Relaxed structures: amorphous Al54La25Y13Hf8 oxynitride with 39% N

A learned potential made each cell by melting and quenching, and DFT then relaxed it at 0 K.

A cell of the glass, with its volume free (Al24Hf4La11N23O35Y6), relaxed in r2SCAN+rVV10:
103
Lattice="11.1756 0 0 0 11.1756 0 0 0 11.1756" pbc="T T T"
N 7.03 3.934 0.09
N 0.731 8.734 0.148
La 10.34 5.544 0.227
Al 7.265 5.745 0.172
Al 3.163 1.532 0.268
O 9.854 10.677 0.297
Al 1.982 7.476 0.698
N 1.358 1.643 0.762
O 1.424 5.787 0.772
N 5.93 6.706 0.988
Y 7.891 0.182 1.211
O 9.164 2.089 1.178
O 8.508 6.208 1.339
N 4.232 1.058 1.689
O 6.769 9.589 1.755
La 5.641 3.054 1.98
La 4.518 9.781 2.034
O 10.696 4.13 2.099
Al 4.556 6.657 2.19
N 3.03 7.755 2.169
La 11.148 9.64 2.321
O 4.114 4.915 2.528
Al 1.24 1.333 2.593
Al 7.159 6.596 2.634
Al 9.834 2.75 2.741
La 1.645 4.595 2.893
O 9.052 10.291 2.861
O 10.749 1.245 3.05
O 6.968 1.267 3.079
O 6.93 4.893 3.216
Al 7.661 9.274 3.25
N 2.006 10.866 3.159
Al 3.466 1.013 3.416
O 0.432 7.581 3.507
O 8.304 7.668 3.532
N 2.307 2.456 3.638
N 5.52 7.261 3.727
Al 2.187 7.66 3.792
N 9.144 2.973 4.431
Al 6.325 0.486 4.599
Al 7.698 4.086 4.555
O 2.59 6.11 4.555
N 4.536 0.463 4.738
Y 4.848 5.291 4.655
N 7.099 10.012 4.784
La 9.248 0.405 4.891
Al 1.601 10.273 4.869
Y 9.903 7.703 5.11
O 2.556 8.759 5.137
O 6.078 3.504 5.163
N 10.979 9.869 5.301
O 0.585 4.372 5.36
O 8.722 5.336 5.47
Al 10.035 4.088 5.624
Y 6.081 8.342 5.745
La 1.842 2.376 6.027
O 7.003 1.198 6.172
N 2.094 0.016 6.404
Al 3.94 0.143 6.433
Hf 1.824 5.824 6.387
O 5.909 6.152 6.549
O 3.466 4.475 6.568
O 0.126 6.937 6.626
O 10.85 1.406 6.705
Al 5.888 2.525 6.66
O 8.262 7.835 6.806
Al 2.817 8.723 6.961
O 4.38 9.697 7.148
N 3.21 6.983 7.329
Hf 0.21 10.639 7.252
O 9.892 3.938 7.394
N 4.366 1.679 7.508
Al 4.484 5.708 7.498
O 9.232 10.565 7.51
Y 7.875 5.572 7.608
N 6.911 3.452 7.899
La 8.709 1.772 7.976
N 1.357 8.97 8.111
Al 8.517 9.043 8.074
Al 0.242 7.451 8.363
O 1.611 3.052 8.564
Al 11.116 3.933 8.7
Al 3.164 2.103 8.9
O 6.967 9.291 8.856
N 0.45 5.695 9.04
O 9.958 8.457 9.081
N 4.928 5.384 9.207
La 5.662 11.169 9.272
O 0.161 11.099 9.486
Hf 5.8 3.623 9.624
O 7.768 6.249 9.724
O 3.037 0.588 9.839
N 10.064 3.059 10.017
La 2.67 5.126 9.995
La 5.5 7.665 10.008
Y 2.397 9.639 9.964
N 7.444 1.279 10.22
Al 10.649 9.594 10.298
N 3.975 2.92 10.415
O 3.081 7.461 10.478
O 4.579 9.744 10.772
Al 8.361 2.756 10.885
Hf 10.85 1.33 10.954

A cell of the glass, with its volume free (Al23Hf3La11N21O33Y5), relaxed in r2SCAN+rVV10:
96
Lattice="11.0142 0 0 0 11.0142 0 0 0 11.0142" pbc="T T T"
O 6.614 4.243 0.052
Al 5.172 0.009 0.221
O 8.376 6.867 0.258
Al 8.069 0.326 0.421
Al 5.373 5.562 0.395
O 6.765 10.125 0.531
O 2.504 2.4 0.662
Al 6.294 2.576 0.808
Al 0.023 10.227 0.774
O 10.795 4.292 1.075
N 7.937 1.936 1.336
Al 3.485 3.664 1.314
O 9.408 10.539 1.415
La 8.48 4.787 1.582
O 2.888 7.742 1.603
Hf 2.171 0.722 1.739
Al 1.209 8.321 1.739
N 4.205 10.919 1.809
La 8.279 8.445 1.947
N 5.004 2.837 2.117
N 5.23 5.931 2.226
N 1.03 10.059 2.328
O 0.105 7.18 2.412
Al 0.832 3.837 2.482
Al 3.36 6.274 2.51
N 2.54 4.613 2.597
N 0.723 1.97 2.909
Al 4.754 1.201 3
Al 7.667 1.869 3.174
O 8.651 6.467 3.216
La 4.638 8.922 3.421
N 7.494 3.734 3.526
Hf 5.579 4.266 3.514
Hf 10.579 0.063 3.637
O 6.277 0.833 3.791
O 3.21 1.295 3.791
O 10.956 4.73 3.765
Al 10.366 6.408 3.775
O 6.857 8.697 3.869
O 3.204 7.014 4.161
N 8.951 1.167 4.275
O 9.584 9.463 4.395
Al 1.69 1.681 4.522
La 9.568 3.338 5.099
N 0.883 0.08 5.182
La 2.483 5.058 5.217
Y 7.716 7.033 5.269
Y 7.612 10.615 5.26
N 4.837 4.12 5.459
N 10.098 6.861 5.501
O 4.553 9.298 5.735
N 1.216 2.692 5.976
Al 9.934 8.663 5.966
La 2.187 9.337 6.349
O 7.892 4.742 6.472
O 8.257 8.774 6.554
Al 0.643 1.063 6.72
Al 6.126 4.898 6.699
N 6.055 6.705 6.802
Al 4.407 3.082 6.998
Al 5.006 8.149 7.027
O 10.323 3.975 7.13
O 7.418 0.739 7.202
O 1.257 5.644 7.209
Al 10.82 6.647 7.183
O 4.212 1.395 7.306
N 0.116 8.533 7.401
Al 1.044 3.821 7.521
O 10.164 0.926 7.614
O 2.921 3.833 7.641
O 3.456 7.753 7.814
O 1.593 0.047 7.883
Al 8.91 4.475 7.937
N 5.546 3.997 8.183
Y 5.597 0.168 8.335
Al 8.616 1.356 8.319
O 5.912 9.051 8.259
O 9.531 6.123 8.456
Y 3.664 5.551 8.826
N 8.393 3.08 9.021
La 7.316 7.493 9.011
Y 10.907 10.179 8.979
O 0.849 3.172 9.163
La 2.773 1.624 9.393
Al 6.582 3.214 9.426
O 8.876 0.312 9.816
N 4 10.611 9.894
O 2.069 6.416 9.971
O 5.308 6.8 10.158
La 3.269 8.49 10.197
N 5.892 1.629 10.296
La 0.009 6.335 10.547
La 10.474 2.378 10.719
N 0.854 0.501 10.833
O 3.984 4.581 10.918
N 0.417 8.633 10.968

A cell of the glass, with its volume free (Al23Hf4La11N22O35Y6), relaxed in r2SCAN+rVV10:
101
Lattice="11.0932 0 0 0 11.0932 0 0 0 11.0932" pbc="T T T"
N 2.765 0.86 0.13
Al 4.553 7.105 0.212
Al 2.184 8.006 0.251
N 6.223 7.68 0.491
Al 9.524 1.937 0.638
Y 10.052 8.757 0.593
N 9.864 0.045 0.82
Al 7.194 9.207 0.778
La 4.205 10.384 0.877
N 1.416 9.506 0.968
O 6.736 10.944 1.035
N 0.298 2.287 1.055
Al 6.31 1.618 1.308
La 3.001 2.789 1.254
La 11.036 5.438 1.414
N 3.354 7.235 1.613
N 8.006 2.155 1.781
La 6.963 5.986 2.011
O 4.852 1.486 2.313
N 8.31 8.991 2.282
Hf 8.616 0.184 2.511
O 4.854 4.378 2.45
O 0.132 7.703 2.533
O 2.124 4.757 2.674
Al 3.628 5.672 2.703
Al 1.183 9.176 2.754
Al 0.185 1.992 2.922
O 8.974 5.606 2.877
O 5.361 9.193 2.908
Al 4.009 8.145 3.204
O 10.909 3.751 3.403
Al 6.949 9.118 3.636
N 9.771 1.317 3.773
N 1.955 2.057 3.776
O 2.669 9.168 3.775
O 0.509 10.388 3.832
La 8.641 3.434 4.066
Al 1.435 3.901 4.095
N 4.179 6.608 4.136
Y 4.574 2.655 4.206
La 9.592 7.529 4.274
O 7.383 10.721 4.323
Hf 2.099 0.191 4.782
N 7.243 7.799 4.859
O 6.493 2.164 5.046
O 4.149 0.481 5.106
N 1.63 4.801 5.63
O 7.321 4.899 5.749
Y 5.591 6.463 5.786
La 2.326 7.223 5.794
Hf 6.015 0.283 5.874
O 9.914 5.738 5.897
La 9.757 0.366 5.961
O 4.577 4.193 5.971
O 9.435 9.112 6.206
N 1.06 0.394 6.53
O 4.213 8.052 6.466
Al 7.736 8.645 6.459
Al 0.098 4.738 6.671
Al 2.988 4.274 6.787
Al 8.456 5.604 6.911
N 10.703 3.028 7.049
O 1.093 8.638 7.038
Y 6.526 3.243 7.118
N 6.629 9.857 7.225
O 2.64 2.671 7.361
O 5.552 1.29 7.54
N 8.25 1.576 7.511
Al 1.031 1.996 7.469
O 8.148 7.249 7.545
Al 1.346 10.186 7.883
N 2.902 5.611 8.08
Al 9.291 2.911 8.217
O 0.196 5.721 8.163
O 3.03 10.439 8.224
La 10.478 7.952 8.345
N 8.292 4.529 8.355
Y 4.623 8.985 8.362
O 5.599 6.788 8.489
O 5.234 3.914 8.816
Al 4.471 5.532 8.874
La 3.784 1.382 9.034
La 7.355 0.105 9.12
O 0.982 1.654 9.266
Al 1.531 5.633 9.305
N 0.216 9.945 9.381
Y 7.441 7.039 9.729
O 5.24 10.605 9.874
Al 8.803 4.659 10.148
N 9.636 2.982 10.161
O 3.619 8.231 10.295
O 8.209 9.076 10.346
Al 0.395 2.909 10.367
Al 5.719 4.012 10.504
O 1.445 4.288 10.482
O 1.122 6.934 10.492
O 4.534 5.401 10.714
Hf 0.794 0.094 10.949
N 9.386 6.312 10.867
O 5.494 2.382 11.012
O 7.184 4.782 10.983

A cell of the glass, with its volume free (Al23Hf3La10N21O33Y6), relaxed in r2SCAN+rVV10:
96
Lattice="11.0203 0 0 0 11.0203 0 0 0 11.0203" pbc="T T T"
O 7.933 1.915 0.184
Al 10.782 3.318 0.234
Al 4.927 10.585 0.187
O 1.293 10.285 0.277
N 6.249 4.356 0.354
O 9.302 4.128 0.634
Al 1.084 6.03 0.749
Al 4.366 7.577 0.702
O 2.931 6.328 0.836
Al 5.309 2.891 0.891
Al 6.521 6.144 0.876
La 9.969 0.313 1.032
O 5.313 1.037 1.12
N 4.143 9.297 1.199
Y 9.543 7.837 1.286
O 0.278 2.219 1.489
N 8.052 6.455 1.854
O 5.327 6.87 2.046
Al 9.153 4.978 2.169
O 2.751 0.924 2.284
N 10.92 5.809 2.272
O 8.725 9.694 2.273
Y 2.246 9.8 2.363
Al 4.424 1.284 2.673
N 4.867 3.063 2.707
O 0.261 10.593 2.818
La 3.882 5.349 2.998
La 6.379 9.284 3.149
N 8.21 4.11 3.54
La 1.135 2.109 3.657
O 4.98 0.18 3.888
Al 0.785 5.749 3.895
O 2.122 6.979 3.927
O 1.912 4.331 4.017
Hf 6.415 3.392 4.095
Y 9.693 10.17 4.349
O 10.095 1.391 4.502
O 2.853 9.532 4.556
La 8.214 6.201 4.663
N 5.392 4.953 4.944
N 6.41 7.849 4.976
N 7.63 10.417 5.061
Al 2.562 7.97 5.317
O 10.817 5.8 5.356
N 9.355 8.229 5.549
N 2.883 1.717 5.575
Hf 3.84 10.995 5.563
O 6.563 2.368 5.799
Al 5.502 6.58 5.966
Al 7.648 8.808 5.981
Al 10.246 1.853 6.13
La 3.09 4.09 6.234
O 0.603 2.928 6.423
Al 10.596 7.22 6.409
N 3.84 7.251 6.554
N 1.201 8.118 6.616
Y 7.272 0.593 6.772
Al 1.668 1.368 7.017
N 10.997 0.406 7.117
O 5.151 11.006 7.107
N 6.877 6.094 7.199
O 2.485 10.647 7.247
O 9.022 2.204 7.35
Y 6.854 3.802 7.444
Al 0.909 9.809 7.374
Al 2.389 7.168 7.727
O 7.315 9.088 7.753
O 4.725 3.823 7.904
O 2.117 5.453 8.066
N 9.993 6.558 8.093
O 2.307 2.288 8.395
La 0.06 4.309 8.357
Y 4.412 1.641 8.508
Al 9.994 1.135 8.568
La 4.877 8.993 8.572
O 6.585 1.928 8.777
Hf 7.99 6.478 8.789
O 0.291 9.279 8.951
O 8.718 0.066 9.194
O 8.18 4.502 9.229
O 2.758 8.09 9.231
Al 10.401 7.785 9.419
Al 7.87 9.48 9.413
La 4.059 5.09 9.813
O 3.815 0.012 9.876
N 10.742 2.141 9.853
Al 7.261 0.886 10.002
N 8.735 8.092 10.125
N 6.438 10.288 10.205
Al 1.491 8.871 10.256
N 5.561 6.976 10.36
O 4.019 2.869 10.656
La 2.073 1.475 10.761
Al 7.832 3.656 10.797
O 0.984 4.512 10.788
N 0.445 7.503 10.912

A cell of the glass, with its volume free (Al23Hf3La11N21O33Y5), relaxed in r2SCAN+rVV10:
96
Lattice="10.9819 0 0 0 10.9819 0 0 0 10.9819" pbc="T T T"
Al 0.509 3.081 0.115
N 6.038 6.482 0.089
N 3.159 5.494 0.16
N 9.044 7.189 0.259
N 10.118 1.869 0.422
Al 7.297 7.813 0.373
O 9.168 10.261 0.479
N 1.136 10.372 0.661
O 3.587 7.978 0.83
O 6.687 0.533 0.909
O 7.681 4.625 1.062
Al 9.204 5.557 1.146
O 4.486 2.755 1.274
Al 3.213 3.995 1.334
La 10.897 8.497 1.399
N 1.593 3.105 1.624
Al 2.918 6.533 1.737
La 4.817 9.778 1.796
N 6.702 8.352 2.027
Y 8.747 0.639 2.311
Y 6.16 5.839 2.508
La 1.447 0.746 2.653
Y 10.647 3.588 2.732
N 3.772 5.145 2.795
N 9.583 5.651 2.919
N 1.586 7.162 2.872
O 10.834 9.949 3.191
O 3.726 0.461 3.27
O 7.002 1.072 3.448
La 5.141 2.527 3.589
Al 0.198 6.296 3.702
Al 7.152 8.627 3.719
N 9.97 1.841 3.812
O 4.074 8.573 3.799
O 8.452 9.826 4.066
O 6.567 4.249 4.213
Al 2.651 4.889 4.3
Al 2.668 7.719 4.319
N 0.788 4.654 4.424
O 7.16 6.989 4.373
Al 8.775 6.274 4.532
Al 10.074 9.18 4.602
Al 7.095 0.086 4.871
N 10.235 7.385 4.877
O 6.16 9.544 4.88
La 3.988 10.457 5.326
O 1.318 0.854 5.35
O 3.4 3.612 5.383
O 2 8.968 5.449
O 5.622 1.054 5.573
Hf 10.1 1.058 5.641
N 3.009 6.355 5.553
Al 6.956 4.355 5.945
Hf 10.556 4.245 6.074
N 8.663 5.173 6.063
N 10.466 9.954 6.24
O 8.117 0.478 6.285
Al 1.235 10.341 6.271
Al 3.821 4.993 6.482
La 5.492 7.612 6.499
N 5.601 5.223 6.892
La 0.854 7.324 6.933
N 10.467 2.475 7.01
O 6.941 3.028 7.199
O 7.514 7.719 7.3
O 0.697 5.041 7.435
Hf 6.397 1.063 7.503
La 2.177 2.258 7.512
O 2.382 10.729 7.543
Al 8.384 6.228 7.616
O 5.629 10.054 7.63
La 8.94 9.595 8.049
O 3.46 4.331 8.103
Al 5.351 3.783 8.161
O 4.735 1.999 8.296
O 9.842 7.138 8.291
La 9.056 2.833 9.128
N 8.259 5.166 9.11
O 1.537 7.416 9.148
O 4.463 7.949 9.089
N 7.562 0.81 9.191
O 10.75 10.538 9.169
Al 5.402 9.44 9.264
O 1.341 2.91 9.54
Y 1.735 5.198 9.5
La 2.245 9.591 9.694
O 5.982 3.727 9.812
Al 9.661 6.185 9.817
O 6.959 9.165 10.14
O 4.474 10.546 10.305
Al 6.948 5.058 10.434
Y 5.338 1.732 10.589
Al 4.353 6.867 10.564
Al 7.649 10.743 10.676
Al 10.642 0.191 10.81
N 10.616 4.863 10.875

A cell of the glass, with its volume free (Al24Hf4La11N23O35Y6), relaxed in r2SCAN+rVV10:
103
Lattice="11.1989 0 0 0 11.1989 0 0 0 11.1989" pbc="T T T"
O 6.288 0.549 0.114
O 3.561 3.825 0.074
O 10.827 7.939 0.186
O 6.607 8.591 0.259
O 0.189 11.002 0.314
N 0.959 2.611 0.4
O 6.799 4.426 0.524
O 2.444 8.903 0.721
N 9.019 1.617 0.837
O 2.213 6.078 0.907
Al 1.812 10.572 0.877
La 4.919 9.996 1
Al 10.887 1.425 1.054
La 8.597 9.968 1.1
La 5.809 2.505 1.462
La 6.238 6.572 1.699
O 3.389 2.101 1.762
Y 10.371 6.658 1.928
Al 2.523 7.567 1.92
Y 1.993 4.006 1.999
O 2.18 10.842 2.52
Al 8.949 1.61 2.64
N 10.711 0.913 2.821
O 4.016 7.736 2.82
N 8.354 6.453 2.878
O 6.965 9.091 2.915
O 5.136 11.078 2.865
O 0.133 4.903 3.039
O 1.136 7.624 2.981
O 9.754 8.75 3.01
O 7.59 0.702 3.316
N 5.649 2.928 3.811
Al 8.259 8.206 3.803
La 0.47 10.017 3.869
La 3.571 1.077 3.971
Al 6.409 10.512 4.025
N 9.066 2.848 4.066
N 5.71 6.016 4.124
Al 10.437 4.082 4.333
O 2.883 4.168 4.256
Al 10.608 1.609 4.477
Al 4.659 7.518 4.507
Hf 7.756 5.547 4.582
Hf 7.193 2.123 4.952
Hf 4.862 4.401 4.955
La 0.949 6.624 5.094
O 7.839 9.976 5.172
O 5.742 0.624 5.287
N 0.373 2.922 5.27
N 5.238 9.08 5.345
O 2.315 10.765 5.283
O 9.833 5.332 5.452
N 7.847 7.355 5.52
N 10.573 0.229 5.608
Al 1.941 3.666 5.749
O 3.413 7.056 5.84
N 7.168 3.977 6.046
Al 6.866 8.778 6.099
O 1.056 8.565 6.302
Al 9.042 10.779 6.286
O 2.934 2.397 6.467
Y 3.269 9.315 6.549
N 1.596 5.152 6.734
N 8.01 1.087 6.902
La 1.135 0.74 7.018
N 4.588 4.706 7.02
Al 3.228 5.816 7.295
N 9.565 9.287 7.299
Y 5.937 0.237 7.371
La 9.587 2.831 7.371
La 8.874 6.521 7.447
Al 0.048 8.779 7.744
O 6.837 9.356 7.85
N 3.609 0.13 7.862
Hf 6.262 4.031 7.868
Al 3.645 2.001 8.063
O 5.38 2.208 8.392
Al 0.94 5.496 8.415
N 11.091 7.063 8.655
Al 8.485 9.416 8.733
O 0.001 4.144 8.946
N 6.995 5.67 8.87
N 1.019 9.939 8.943
N 10.761 1.426 8.965
N 2.631 6.008 9.117
O 8.086 3.356 9.233
O 3.601 8.897 9.198
O 2.411 2.348 9.322
Al 2.857 10.512 9.283
La 5.805 7.614 9.465
O 8.459 7.83 9.472
Al 0.607 2.718 9.762
Al 10.807 10.955 9.764
N 9.016 10.518 10.032
Y 8.04 1.332 10.132
Y 1.694 7.886 10.086
Al 9.909 7.115 10.163
Al 7.858 4.787 10.342
Al 3.366 5.469 10.739
O 2.935 0.198 10.905
O 9.271 5.697 10.977
O 4.667 6.556 11.132
Al 2.763 2.147 11.193
